Relaxed point defects in Zn2SnO4 (P4122)

Each is one defect in a periodic cell, named by the atoms that it adds and removes. Nearby atoms may have rearranged, and its site needn't be the most stable one. Unless it was free, the lattice is the bulk crystal's, which may come from another functional.

One O vacancy (O63Sn16Zn32), relaxed in HSE06:
111
Lattice="6.1411 6.1411 -8.6262 6.1411 -6.1411 -8.6262 -6.1411 -6.1411 -8.6262" pbc="T T T"
Zn 4.776 -6.135 -23.72
Sn 3.079 -7.589 -21.568
O 4.573 -6.217 -21.619
Zn 4.595 -4.585 -20.495
O 2.941 -7.727 -19.511
O 6.213 -1.577 -19.461
O 6.216 -4.57 -19.353
Sn 7.58 -3.071 -19.405
O 2.944 -4.545 -19.317
Zn 10.711 -1.555 -18.312
Zn 4.584 -1.539 -18.328
O 1.596 -9.327 -17.348
O 1.574 -6.052 -17.31
Sn 3.07 -4.688 -17.259
O 1.599 -3.197 -17.342
O 7.722 -3.211 -17.342
Zn 0.022 -10.887 -17.247
O 4.561 -6.074 -17.181
Zn 6.132 -4.761 -17.248
O 4.556 -3.204 -17.161
Zn 1.556 -7.681 -16.17
Zn 1.568 -1.54 -16.168
Zn 7.7 -1.547 -16.173
O 3.199 -4.53 -15.193
O -0.047 -10.697 -15.142
Sn -1.429 -9.217 -15.095
Zn -1.392 -6.135 -15.092
Zn 4.631 -6.096 -15.066
O -0.08 -4.565 -15.146
O 6.032 -4.598 -15.137
Sn -1.446 -3.07 -15.092
Sn 4.704 -3.046 -15.106
O -0.072 -1.579 -15.051
Zn 4.763 0.07 -15.069
O -0.087 -7.706 -15.041
O 3.191 -7.666 -15.005
O 3.219 -1.571 -15
O 6.073 -1.563 -15.047
O 9.353 -1.589 -15.002
Zn 1.634 1.576 -14.057
Zn 1.547 -4.588 -14.013
Zn 7.679 -4.595 -14.02
Zn 7.721 1.544 -14.021
O -1.608 -9.073 -13.038
Sn 3.054 -7.613 -12.956
O -1.608 -6.218 -12.994
O 4.561 -6.22 -12.996
O -1.583 -2.937 -13.034
O 4.562 -2.93 -13.042
Zn 0.017 -1.374 -12.954
O 4.579 -0.068 -12.979
Zn -0.017 -7.518 -12.93
O 1.573 -6.221 -12.889
O 1.601 -2.929 -12.856
Sn 3.085 -1.437 -12.943
Zn 6.152 -1.384 -12.945
O 1.598 -0.062 -12.915
O 7.731 -0.077 -12.886
O 1.582 -9.085 -12.841
O 7.737 -2.942 -12.847
Zn -1.559 -4.587 -11.854
Zn 4.601 -4.573 -11.861
Zn 4.59 1.579 -11.876
O -3.214 -7.721 -10.885
O 2.935 -7.735 -10.882
O 0.097 -1.565 -10.85
O 2.94 -1.585 -10.881
Zn 1.406 -6.146 -10.794
O 0.092 -4.572 -10.753
Sn 1.452 -3.074 -10.803
Sn 7.597 -3.072 -10.783
O 6.225 -1.579 -10.837
Zn 1.4 0.011 -10.808
Zn 7.529 0 -10.786
Sn 7.593 3.068 -10.772
O 6.235 4.58 -10.766
O -3.206 -4.561 -10.678
O 6.232 -4.571 -10.734
O 2.952 -4.547 -10.695
O 2.93 1.585 -10.684
O 6.218 1.583 -10.729
Zn 4.598 -1.553 -9.713
Zn -1.54 -1.548 -9.728
O 1.6 -6.071 -8.693
O 1.601 -3.21 -8.737
O 1.566 0.069 -8.661
O -1.572 -6.061 -8.573
O 4.584 -6.061 -8.574
O -4.531 -6.033 -8.638
Zn 0.007 -4.784 -8.646
Sn 3.089 -4.7 -8.634
Sn -3.038 -4.649 -8.589
O -1.547 -3.199 -8.596
O 4.554 0.072 -8.573
Sn 3.067 1.448 -8.623
Zn 6.136 1.387 -8.627
O 4.558 -3.2 -8.53
O 4.548 2.932 -8.526
Zn 1.64 -1.577 -7.629
O 3.23 -4.556 -6.571
O -2.827 -4.441 -6.555
O 3.198 1.587 -6.563
O -0.016 -4.571 -6.543
Sn -1.215 -2.893 -6.533
O 3.18 -1.608 -6.384
O -1.55 -2.892 -4.39
Sn 3.043 -1.45 -4.324
O 1.519 -0.113 -4.297
O 1.553 -2.927 -4.218
Zn -0.063 -1.387 -4.157
Zn 1.437 0.01 -2.115
